Relaxed structures from a DFT study of interstitial B at the Σ9 (221)[1-10] symmetric tilt grain boundary in fluorite CoSi2

They can include metastable forms and reference structures, such as a clean host or a free molecule. Learned potentials proposed many of the starting structures, and made any amorphous part.

A slab (BCo84Si168), relaxed in r2SCAN with the first 42 atoms held:
253
Lattice="11.276 0 0 0 11.276 0 0 0 37.57" pbc="T T F"
Si 0.838 6.887 16.794
Si 4.597 6.887 16.794
Si 8.356 6.887 16.794
Si 2.748 1.218 16.913
Si 6.507 1.218 16.913
Si 10.266 1.218 16.913
Co 0.875 2.453 17.428
Co 4.633 2.453 17.428
Co 8.392 2.453 17.428
Si 2.754 3.601 17.701
Si 6.513 3.601 17.701
Si 10.271 3.601 17.701
Si 0.875 9.292 17.97
Si 4.634 9.292 17.97
Si 8.392 9.292 17.97
Co 2.731 10.625 18.199
Co 6.49 10.625 18.199
Co 10.249 10.625 18.199
Si 0.838 0.519 18.541
Si 4.596 0.519 18.541
Si 8.355 0.519 18.541
Si 1.045 6.157 19.025
Si 4.804 6.157 19.025
Si 8.562 6.157 19.025
Co 2.91 4.987 19.367
Co 6.669 4.987 19.367
Co 10.427 4.987 19.367
Si 1.008 3.654 19.596
Si 4.766 3.654 19.596
Si 8.525 3.654 19.596
Si 2.888 9.239 19.865
Si 6.646 9.239 19.865
Si 10.405 9.239 19.865
Co 1.008 8.091 20.138
Co 4.767 8.091 20.138
Co 8.525 8.091 20.138
Si 2.893 6.856 20.653
Si 6.652 6.856 20.653
Si 10.41 6.856 20.653
Si 1.044 1.249 20.772
Si 4.803 1.249 20.772
Si 8.562 1.249 20.772
Si 2.747 5.028 6.49
Si 6.505 5.028 6.49
Si 10.264 5.028 6.49
Co 0.866 6.332 6.802
Co 4.625 6.332 6.802
Co 8.384 6.332 6.802
Si 2.746 7.519 7.315
Si 6.505 7.52 7.315
Si 10.264 7.519 7.315
Si 0.866 1.936 7.372
Si 4.625 1.936 7.373
Si 8.383 1.936 7.373
Co 2.745 3.154 7.7
Co 6.504 3.154 7.701
Co 10.262 3.154 7.7
Si 0.866 4.43 8.097
Si 4.624 4.43 8.097
Si 8.383 4.43 8.097
Si 2.745 10.049 8.155
Si 6.504 10.049 8.155
Si 10.262 10.049 8.155
Co 0.865 11.252 8.525
Co 4.624 11.252 8.526
Co 8.382 11.252 8.526
Si 2.745 1.255 8.992
Si 6.503 1.254 8.992
Si 10.262 1.254 8.992
Si 0.868 6.912 9.006
Si 4.626 6.912 9.006
Si 8.385 6.912 9.007
Co 2.747 8.152 9.487
Co 6.505 8.152 9.487
Co 10.264 8.152 9.487
Si 2.745 3.781 9.893
Si 6.503 3.781 9.894
Si 10.262 3.781 9.893
Si 0.866 9.402 9.897
Si 4.625 9.402 9.897
Si 8.383 9.402 9.897
Co 0.865 5.035 10.329
Co 4.623 5.035 10.329
Co 8.382 5.035 10.329
Si 0.863 0.623 10.74
Si 4.621 0.623 10.74
Si 8.38 0.623 10.74
Si 2.743 6.268 10.802
Si 6.501 6.268 10.802
Si 10.26 6.268 10.802
Co 2.741 1.884 11.197
Co 6.5 1.884 11.197
Co 10.258 1.884 11.197
Si 0.861 3.141 11.651
Si 4.619 3.141 11.651
Si 8.378 3.141 11.651
Si 2.74 8.773 11.697
Si 6.498 8.773 11.698
Si 10.257 8.773 11.697
Co 0.861 10.032 12.104
Co 4.62 10.032 12.105
Co 8.378 10.032 12.105
Si 2.74 0.005 12.516
Si 6.499 0.005 12.516
Si 10.258 0.005 12.516
Si 0.86 5.644 12.553
Si 4.618 5.644 12.553
Si 8.377 5.644 12.553
Co 2.738 6.889 13.025
Co 6.497 6.889 13.025
Co 10.255 6.889 13.025
Si 2.737 2.522 13.409
Si 6.496 2.521 13.41
Si 10.255 2.522 13.409
Si 0.857 8.158 13.438
Si 4.615 8.158 13.439
Si 8.374 8.158 13.439
Co 0.856 3.774 13.885
Co 4.615 3.774 13.886
Co 8.373 3.774 13.885
Si 0.859 10.639 14.316
Si 4.617 10.639 14.316
Si 8.376 10.639 14.316
Si 2.734 5.019 14.365
Si 6.492 5.019 14.364
Si 10.251 5.019 14.364
Co 2.737 0.629 14.716
Co 6.496 0.629 14.717
Co 10.255 0.629 14.716
Si 0.858 1.863 15.166
Si 4.616 1.863 15.166
Si 8.375 1.863 15.166
Si 2.726 7.504 15.214
Si 6.485 7.504 15.214
Si 10.244 7.504 15.214
Co 0.851 8.763 15.686
Co 4.61 8.763 15.686
Co 8.369 8.763 15.686
Si 2.732 10.017 16.048
Si 6.491 10.017 16.048
Si 10.25 10.017 16.048
Si 0.854 4.34 16.06
Si 4.613 4.34 16.06
Si 8.372 4.34 16.06
Co 2.722 5.629 16.668
Co 6.481 5.629 16.668
Co 10.239 5.629 16.667
Co 2.922 11.273 20.881
Co 6.68 11.266 20.901
Co 10.438 11.273 20.882
Si 2.912 4.377 21.52
Si 6.669 4.38 21.519
Si 10.425 4.377 21.52
Si 1.031 9.982 21.49
Si 4.79 9.978 21.507
Si 8.549 9.978 21.507
Co 1.033 3.127 21.878
Co 4.797 3.126 21.879
Co 8.546 3.126 21.879
Si 2.921 1.869 22.343
Si 10.433 1.869 22.343
Si 6.677 1.861 22.36
Si 1.027 7.489 22.394
Si 4.786 7.497 22.402
Si 8.545 7.497 22.403
Co 2.909 6.259 22.854
Co 6.666 6.262 22.853
Co 10.424 6.259 22.854
Si 2.916 10.656 23.189
Si 6.673 10.651 23.205
Si 10.43 10.657 23.189
Si 1.03 4.995 23.268
Si 4.79 4.994 23.263
Si 8.546 4.994 23.263
Co 1.036 9.403 23.646
Co 4.792 9.409 23.681
Co 8.557 9.409 23.682
Si 1.038 2.523 24.129
Si 4.806 2.518 24.131
Si 8.547 2.518 24.131
Si 2.913 8.149 24.166
Si 10.435 8.149 24.167
Si 6.674 8.154 24.16
Co 2.928 1.26 24.523
Co 10.425 1.26 24.523
Co 6.677 1.239 24.553
Si 1.038 0.014 24.949
Si 4.797 11.269 25.033
Si 8.558 11.269 25.033
Si 2.917 5.634 25.06
Si 6.677 5.631 25.057
Si 10.437 5.634 25.06
Co 1.04 4.377 25.487
Co 4.799 4.378 25.478
Co 8.557 4.378 25.478
Si 2.924 3.114 25.902
Si 6.679 3.114 25.898
Si 10.434 3.114 25.902
Si 1.04 8.76 25.859
Si 4.8 8.768 25.909
Si 8.557 8.767 25.909
Co 2.914 7.513 26.386
Co 6.679 7.514 26.372
Co 10.444 7.512 26.387
Si 2.935 0.633 26.73
Si 10.427 0.633 26.729
Si 6.681 0.607 26.779
Si 4.799 6.25 26.837
Si 8.561 6.25 26.837
Si 1.042 6.244 26.863
Co 1.044 10.68 27.111
Co 4.792 10.65 27.266
Co 8.572 10.65 27.266
Si 1.044 3.748 27.686
Si 4.802 3.744 27.691
Si 8.562 3.744 27.691
Si 2.937 9.389 27.678
Si 6.683 9.399 27.692
Si 10.428 9.389 27.677
Co 2.923 2.482 28.141
Co 6.683 2.49 28.118
Co 10.444 2.482 28.141
Si 1.046 1.246 28.55
Si 4.811 1.236 28.602
Si 8.557 1.236 28.602
Si 2.911 6.901 28.594
Si 6.682 6.877 28.573
Si 10.453 6.9 28.594
Co 1.045 5.58 29.101
Co 4.79 5.614 29.054
Co 8.574 5.614 29.053
Si 1.045 10.086 29.136
Si 2.93 4.397 29.409
Si 6.683 4.408 29.426
Si 10.436 4.398 29.409
Si 4.778 10.019 29.483
Si 8.588 10.018 29.483
Co 6.683 8.758 29.887
Co 2.816 8.794 29.971
Co 10.551 8.793 29.97
Si 4.78 7.568 30.21
Si 8.588 7.568 30.208
Si 2.895 1.712 30.254
Si 10.474 1.711 30.254
Si 6.684 1.816 30.263
Si 1.046 7.443 30.314
Co 1.047 0.406 30.748
Co 4.816 0.616 30.832
Co 8.552 0.616 30.832
B 1.043 9.519 31.032
Si 6.685 10.608 31.105
Si 2.991 10.611 31.245
Si 10.378 10.611 31.245

A slab (BCo84Si168), relaxed in r2SCAN with the first 42 atoms held:
253
Lattice="11.276 0 0 0 11.276 0 0 0 37.57" pbc="T T F"
Si 0.838 6.887 16.794
Si 4.597 6.887 16.794
Si 8.356 6.887 16.794
Si 2.748 1.218 16.913
Si 6.507 1.218 16.913
Si 10.266 1.218 16.913
Co 0.875 2.453 17.428
Co 4.633 2.453 17.428
Co 8.392 2.453 17.428
Si 2.754 3.601 17.701
Si 6.513 3.601 17.701
Si 10.271 3.601 17.701
Si 0.875 9.292 17.97
Si 4.634 9.292 17.97
Si 8.392 9.292 17.97
Co 2.731 10.625 18.199
Co 6.49 10.625 18.199
Co 10.249 10.625 18.199
Si 0.838 0.519 18.541
Si 4.596 0.519 18.541
Si 8.355 0.519 18.541
Si 1.045 6.157 19.025
Si 4.804 6.157 19.025
Si 8.562 6.157 19.025
Co 2.91 4.987 19.367
Co 6.669 4.987 19.367
Co 10.427 4.987 19.367
Si 1.008 3.654 19.596
Si 4.766 3.654 19.596
Si 8.525 3.654 19.596
Si 2.888 9.239 19.865
Si 6.646 9.239 19.865
Si 10.405 9.239 19.865
Co 1.008 8.091 20.138
Co 4.767 8.091 20.138
Co 8.525 8.091 20.138
Si 2.893 6.856 20.653
Si 6.652 6.856 20.653
Si 10.41 6.856 20.653
Si 1.044 1.249 20.772
Si 4.803 1.249 20.772
Si 8.562 1.249 20.772
Si 2.811 4.977 6.321
Si 10.2 4.976 6.322
B 0.864 3.885 6.533
Si 6.506 4.974 6.461
Co 4.636 6.257 6.734
Co 8.373 6.258 6.734
Co 0.867 6.049 6.819
Si 0.866 1.808 7.252
Si 2.716 7.354 7.311
Si 10.295 7.354 7.312
Si 6.505 7.457 7.303
Si 4.6 1.933 7.356
Si 8.408 1.933 7.358
Co 2.635 3.158 7.594
Co 10.371 3.157 7.595
Co 6.504 3.123 7.678
Si 4.599 4.383 8.082
Si 8.408 4.383 8.082
Si 6.504 10.047 8.14
Si 2.751 10.036 8.155
Si 10.257 10.037 8.156
Si 0.865 4.451 8.43
Co 0.866 11.219 8.464
Co 4.611 11.255 8.512
Co 8.395 11.254 8.512
Si 6.503 1.241 8.991
Si 2.732 1.264 8.97
Si 10.274 1.264 8.971
Si 0.867 6.887 9.017
Si 4.632 6.876 8.963
Si 8.379 6.876 8.964
Co 2.744 8.123 9.427
Co 6.505 8.131 9.449
Co 10.265 8.123 9.427
Si 2.757 3.752 9.888
Si 6.503 3.762 9.874
Si 10.249 3.752 9.889
Si 0.866 9.388 9.879
Si 4.624 9.384 9.874
Si 8.383 9.384 9.875
Co 4.613 5.014 10.3
Co 8.393 5.014 10.3
Co 0.865 5.043 10.455
Si 0.863 0.607 10.702
Si 4.62 0.613 10.728
Si 8.382 0.613 10.729
Si 6.502 6.247 10.786
Si 2.756 6.272 10.836
Si 10.248 6.272 10.836
Co 2.736 1.875 11.178
Co 6.5 1.877 11.193
Co 10.265 1.875 11.178
Si 0.862 3.123 11.707
Si 4.621 3.131 11.656
Si 8.378 3.131 11.656
Si 2.745 8.754 11.664
Si 6.5 8.753 11.668
Si 10.254 8.754 11.664
Co 0.862 10.017 12.079
Co 4.622 10.017 12.087
Co 8.379 10.017 12.088
Si 4.619 5.632 12.533
Si 8.379 5.632 12.532
Si 2.74 11.273 12.506
Si 6.5 11.27 12.509
Si 10.26 11.274 12.506
Si 0.86 5.653 12.617
Co 2.749 6.898 13.043
Co 6.498 6.878 13.012
Co 10.246 6.899 13.042
Si 2.735 2.511 13.399
Si 6.497 2.517 13.406
Si 10.258 2.511 13.399
Si 0.858 8.162 13.436
Si 4.625 8.157 13.435
Si 8.366 8.157 13.435
Co 0.857 3.766 13.92
Co 4.612 3.771 13.884
Co 8.377 3.772 13.884
Si 0.859 10.634 14.297
Si 4.618 10.633 14.303
Si 8.375 10.633 14.303
Si 2.736 5.019 14.377
Si 6.493 5.014 14.36
Si 10.25 5.019 14.377
Co 2.739 0.621 14.712
Co 6.497 0.625 14.713
Co 10.254 0.621 14.712
Si 0.858 1.851 15.172
Si 4.616 1.859 15.164
Si 8.376 1.859 15.164
Si 2.729 7.507 15.223
Si 6.485 7.5 15.206
Si 10.241 7.507 15.223
Co 0.851 8.765 15.687
Co 4.614 8.764 15.686
Co 8.364 8.764 15.687
Si 2.734 10.015 16.047
Si 6.49 10.019 16.047
Si 10.247 10.015 16.046
Si 0.854 4.344 16.076
Si 4.612 4.34 16.059
Si 8.372 4.34 16.059
Co 2.722 5.635 16.684
Co 6.481 5.628 16.665
Co 10.238 5.635 16.684
Co 2.921 11.267 20.898
Co 6.68 11.267 20.898
Co 10.438 11.267 20.899
Si 2.909 4.378 21.517
Si 6.668 4.378 21.517
Si 10.427 4.378 21.517
Si 1.031 9.977 21.506
Si 4.79 9.977 21.506
Si 8.549 9.977 21.506
Co 1.033 3.124 21.88
Co 4.792 3.124 21.88
Co 8.55 3.124 21.88
Si 2.918 1.865 22.352
Si 6.677 1.865 22.352
Si 10.435 1.865 22.352
Si 1.027 7.499 22.399
Si 4.786 7.499 22.399
Si 8.544 7.499 22.399
Co 2.907 6.266 22.849
Co 6.666 6.265 22.849
Co 10.425 6.266 22.849
Si 1.03 5 23.25
Si 4.788 4.999 23.25
Si 8.547 4.999 23.25
Si 2.914 10.655 23.201
Si 6.673 10.655 23.201
Si 10.431 10.655 23.201
Co 1.036 9.41 23.68
Co 4.794 9.41 23.68
Co 8.553 9.41 23.68
Si 1.038 2.517 24.127
Si 4.796 2.517 24.127
Si 8.555 2.517 24.127
Si 2.914 8.158 24.156
Si 6.673 8.158 24.156
Si 10.432 8.158 24.156
Co 2.917 1.248 24.54
Co 6.676 1.249 24.541
Co 10.434 1.248 24.541
Si 1.038 0.003 25.013
Si 4.797 0.003 25.012
Si 8.555 0.003 25.013
Si 2.917 5.639 25.049
Si 6.676 5.639 25.049
Si 10.434 5.639 25.049
Co 1.039 4.391 25.461
Co 4.797 4.391 25.461
Co 8.556 4.391 25.461
Si 2.919 3.132 25.868
Si 6.677 3.132 25.868
Si 10.436 3.132 25.868
Si 1.039 8.775 25.914
Si 4.798 8.775 25.914
Si 8.557 8.775 25.914
Co 2.92 7.518 26.368
Co 6.678 7.518 26.368
Co 10.437 7.518 26.368
Si 2.921 0.626 26.764
Si 6.68 0.626 26.764
Si 10.439 0.626 26.764
Si 1.041 6.258 26.826
Si 4.8 6.258 26.825
Si 8.558 6.258 26.825
Co 1.044 10.669 27.237
Co 4.802 10.669 27.237
Co 8.561 10.669 27.237
Si 1.044 3.76 27.669
Si 4.803 3.76 27.669
Si 8.561 3.76 27.669
Si 2.923 9.415 27.672
Si 6.682 9.415 27.672
Si 10.441 9.415 27.672
Co 2.925 2.51 28.079
Co 6.684 2.509 28.079
Co 10.442 2.51 28.079
Si 1.046 1.27 28.559
Si 4.805 1.27 28.559
Si 8.563 1.27 28.559
Si 2.923 6.888 28.573
Si 6.682 6.888 28.573
Si 10.44 6.888 28.573
Co 1.044 5.61 29.04
Co 4.802 5.61 29.039
Co 8.561 5.61 29.039
Si 2.924 4.407 29.41
Si 6.682 4.407 29.41
Si 10.441 4.407 29.41
Si 1.044 10.063 29.468
Si 4.803 10.063 29.468
Si 8.562 10.063 29.468
Co 2.924 8.787 29.865
Co 6.683 8.787 29.864
Co 10.441 8.787 29.865
Si 1.045 7.57 30.192
Si 4.804 7.569 30.192
Si 8.563 7.569 30.192
Si 2.925 1.877 30.25
Si 6.684 1.877 30.25
Si 10.442 1.877 30.25
Co 1.045 0.69 30.763
Co 4.804 0.69 30.762
Co 8.563 0.69 30.762
Si 2.925 10.662 31.075
Si 6.684 10.662 31.075
Si 10.443 10.662 31.075

A slab (BCo84Si168), relaxed in r2SCAN with the first 42 atoms held:
253
Lattice="11.276 0 0 0 11.276 0 0 0 37.57" pbc="T T F"
Si 0.838 6.887 16.794
Si 4.597 6.887 16.794
Si 8.356 6.887 16.794
Si 2.748 1.218 16.913
Si 6.507 1.218 16.913
Si 10.266 1.218 16.913
Co 0.875 2.453 17.428
Co 4.633 2.453 17.428
Co 8.392 2.453 17.428
Si 2.754 3.601 17.701
Si 6.513 3.601 17.701
Si 10.271 3.601 17.701
Si 0.875 9.292 17.97
Si 4.634 9.292 17.97
Si 8.392 9.292 17.97
Co 2.731 10.625 18.199
Co 6.49 10.625 18.199
Co 10.249 10.625 18.199
Si 0.838 0.519 18.541
Si 4.596 0.519 18.541
Si 8.355 0.519 18.541
Si 1.045 6.157 19.025
Si 4.804 6.157 19.025
Si 8.562 6.157 19.025
Co 2.91 4.987 19.367
Co 6.669 4.987 19.367
Co 10.427 4.987 19.367
Si 1.008 3.654 19.596
Si 4.766 3.654 19.596
Si 8.525 3.654 19.596
Si 2.888 9.239 19.865
Si 6.646 9.239 19.865
Si 10.405 9.239 19.865
Co 1.008 8.091 20.138
Co 4.767 8.091 20.138
Co 8.525 8.091 20.138
Si 2.893 6.856 20.653
Si 6.652 6.856 20.653
Si 10.41 6.856 20.653
Si 1.044 1.249 20.772
Si 4.803 1.249 20.772
Si 8.562 1.249 20.772
Si 2.747 5.026 6.491
Si 6.506 5.026 6.491
Si 10.264 5.026 6.491
Co 0.867 6.33 6.803
Co 4.626 6.33 6.803
Co 8.384 6.33 6.803
Si 2.747 7.517 7.315
Si 6.506 7.517 7.316
Si 10.264 7.517 7.316
Si 0.867 1.934 7.374
Si 4.625 1.934 7.374
Si 8.384 1.934 7.374
Co 2.745 3.152 7.701
Co 6.504 3.152 7.701
Co 10.263 3.152 7.701
Si 0.866 4.428 8.098
Si 4.625 4.428 8.098
Si 8.383 4.428 8.098
Si 2.745 10.047 8.156
Si 6.504 10.047 8.156
Si 10.263 10.047 8.156
Co 0.866 11.251 8.526
Co 4.624 11.25 8.526
Co 8.383 11.25 8.527
Si 2.745 1.253 8.993
Si 6.504 1.252 8.993
Si 10.262 1.252 8.993
Si 0.868 6.91 9.006
Si 4.627 6.91 9.007
Si 8.385 6.91 9.007
Co 2.747 8.15 9.487
Co 6.506 8.15 9.487
Co 10.264 8.15 9.487
Si 2.745 3.78 9.894
Si 6.504 3.78 9.894
Si 10.262 3.78 9.894
Si 0.866 9.4 9.897
Si 4.625 9.4 9.897
Si 8.384 9.4 9.897
Co 0.865 5.033 10.329
Co 4.624 5.033 10.329
Co 8.382 5.033 10.329
Si 0.863 0.622 10.74
Si 4.622 0.622 10.74
Si 8.38 0.622 10.741
Si 2.743 6.266 10.802
Si 6.502 6.266 10.802
Si 10.26 6.266 10.802
Co 2.741 1.882 11.198
Co 6.5 1.882 11.198
Co 10.259 1.882 11.197
Si 0.861 3.139 11.651
Si 4.62 3.139 11.651
Si 8.378 3.139 11.651
Si 2.74 8.771 11.697
Si 6.499 8.771 11.698
Si 10.257 8.771 11.698
Co 0.861 10.03 12.104
Co 4.62 10.03 12.105
Co 8.379 10.03 12.105
Si 2.74 0.003 12.517
Si 6.499 0.003 12.517
Si 10.258 0.003 12.517
Si 0.86 5.643 12.553
Si 4.618 5.643 12.553
Si 8.377 5.643 12.553
Co 2.738 6.888 13.025
Co 6.497 6.888 13.025
Co 10.255 6.888 13.025
Si 2.738 2.52 13.41
Si 6.497 2.52 13.41
Si 10.255 2.52 13.41
Si 0.857 8.156 13.439
Si 4.615 8.157 13.439
Si 8.374 8.156 13.439
Co 0.856 3.773 13.885
Co 4.615 3.772 13.885
Co 8.373 3.772 13.885
Si 0.859 10.638 14.316
Si 4.617 10.638 14.316
Si 8.376 10.638 14.316
Si 2.734 5.018 14.364
Si 6.492 5.018 14.364
Si 10.251 5.018 14.364
Co 2.738 0.628 14.717
Co 6.497 0.628 14.717
Co 10.255 0.628 14.717
Si 0.858 1.862 15.167
Si 4.616 1.862 15.167
Si 8.375 1.862 15.166
Si 2.726 7.504 15.214
Si 6.485 7.504 15.214
Si 10.244 7.504 15.214
Co 0.851 8.763 15.686
Co 4.61 8.764 15.687
Co 8.368 8.763 15.686
Si 2.732 10.016 16.048
Si 6.491 10.016 16.049
Si 10.249 10.016 16.049
Si 0.854 4.34 16.059
Si 4.613 4.34 16.059
Si 8.371 4.339 16.059
Co 2.723 5.629 16.663
Co 6.481 5.629 16.666
Co 10.238 5.629 16.666
Co 2.921 11.266 20.917
Co 6.683 11.261 20.909
Co 10.439 11.265 20.89
Si 2.913 4.379 21.52
Si 6.661 4.379 21.516
Si 10.427 4.379 21.515
Si 1.034 9.973 21.507
Si 4.789 9.973 21.517
Si 8.55 9.97 21.512
Co 1.035 3.127 21.875
Co 4.792 3.127 21.887
Co 8.543 3.129 21.87
Si 10.433 1.87 22.322
Si 2.92 1.866 22.369
Si 6.672 1.863 22.351
Si 1.029 7.492 22.394
Si 4.782 7.5 22.402
Si 8.541 7.492 22.396
Co 10.423 6.264 22.846
Co 2.91 6.265 22.853
Co 6.656 6.261 22.852
Si 8.541 5.005 23.233
Si 6.673 10.643 23.209
Si 10.432 10.637 23.185
Si 2.915 10.661 23.22
Si 1.032 5 23.25
Si 4.783 4.992 23.284
Co 1.039 9.393 23.678
Co 4.789 9.405 23.699
Co 8.562 9.388 23.69
Si 1.047 2.523 24.115
Si 4.791 2.525 24.137
Si 8.537 2.518 24.105
Si 2.92 8.141 24.187
Si 10.443 8.133 24.19
Si 6.672 8.152 24.159
Co 6.67 1.246 24.54
Co 10.428 1.246 24.489
Co 2.92 1.268 24.579
Si 1.034 0.008 24.958
Si 4.795 0.004 25.021
Si 10.441 5.645 25.04
Si 8.543 11.272 24.99
Si 2.921 5.64 25.051
Si 6.644 5.64 25.055
Co 8.54 4.409 25.438
Co 1.051 4.397 25.462
Co 4.767 4.375 25.518
Si 10.417 3.153 25.749
Si 6.67 3.136 25.858
Si 1.06 8.74 25.9
Si 8.592 8.741 25.92
Si 4.797 8.775 25.936
Si 2.906 3.122 25.975
Co 2.923 7.48 26.421
Co 6.688 7.522 26.369
Co 10.488 7.47 26.435
Si 10.394 0.577 26.676
Si 6.681 0.632 26.772
Si 2.931 0.66 26.8
Si 8.569 6.266 26.818
Si 1.079 6.205 26.912
Si 4.825 6.26 26.858
Co 1.048 10.647 27.153
Co 8.558 10.636 27.22
Co 4.796 10.69 27.257
Si 0.931 3.728 27.595
Si 4.751 3.783 27.742
Si 8.496 3.825 27.654
Si 2.93 9.419 27.654
Si 6.679 9.418 27.677
Si 10.46 9.407 27.661
Co 10.312 2.509 27.887
Co 6.639 2.54 28.059
Si 0.887 1.288 28.258
Co 2.796 2.528 28.289
Si 8.524 1.269 28.497
Si 4.791 1.305 28.573
Si 2.954 6.874 28.64
Si 6.748 6.934 28.585
Si 10.559 6.872 28.663
Co 8.629 5.679 29.042
Co 4.901 5.679 29.094
Co 1.159 5.333 29.229
Si 10.399 4.327 29.409
Si 6.761 4.417 29.421
Si 1.139 10.214 29.413
Si 4.879 10.117 29.487
Si 8.66 10.101 29.46
Si 3.221 4.482 29.781
Co 6.766 8.834 29.887
Co 2.95 8.873 29.871
Co 10.598 8.883 29.884
B 1.576 3.263 29.961
Si 10.444 2.067 30.184
Si 1.141 7.527 30.214
Si 8.671 7.641 30.191
Si 4.857 7.657 30.193
Si 6.794 1.962 30.25
Co 1.259 1.196 30.386
Si 3.279 2.199 30.647
Co 8.665 0.752 30.702
Co 4.95 0.754 30.769
Si 2.96 10.89 30.946
Si 10.647 10.939 30.957
Si 6.796 10.745 31.052
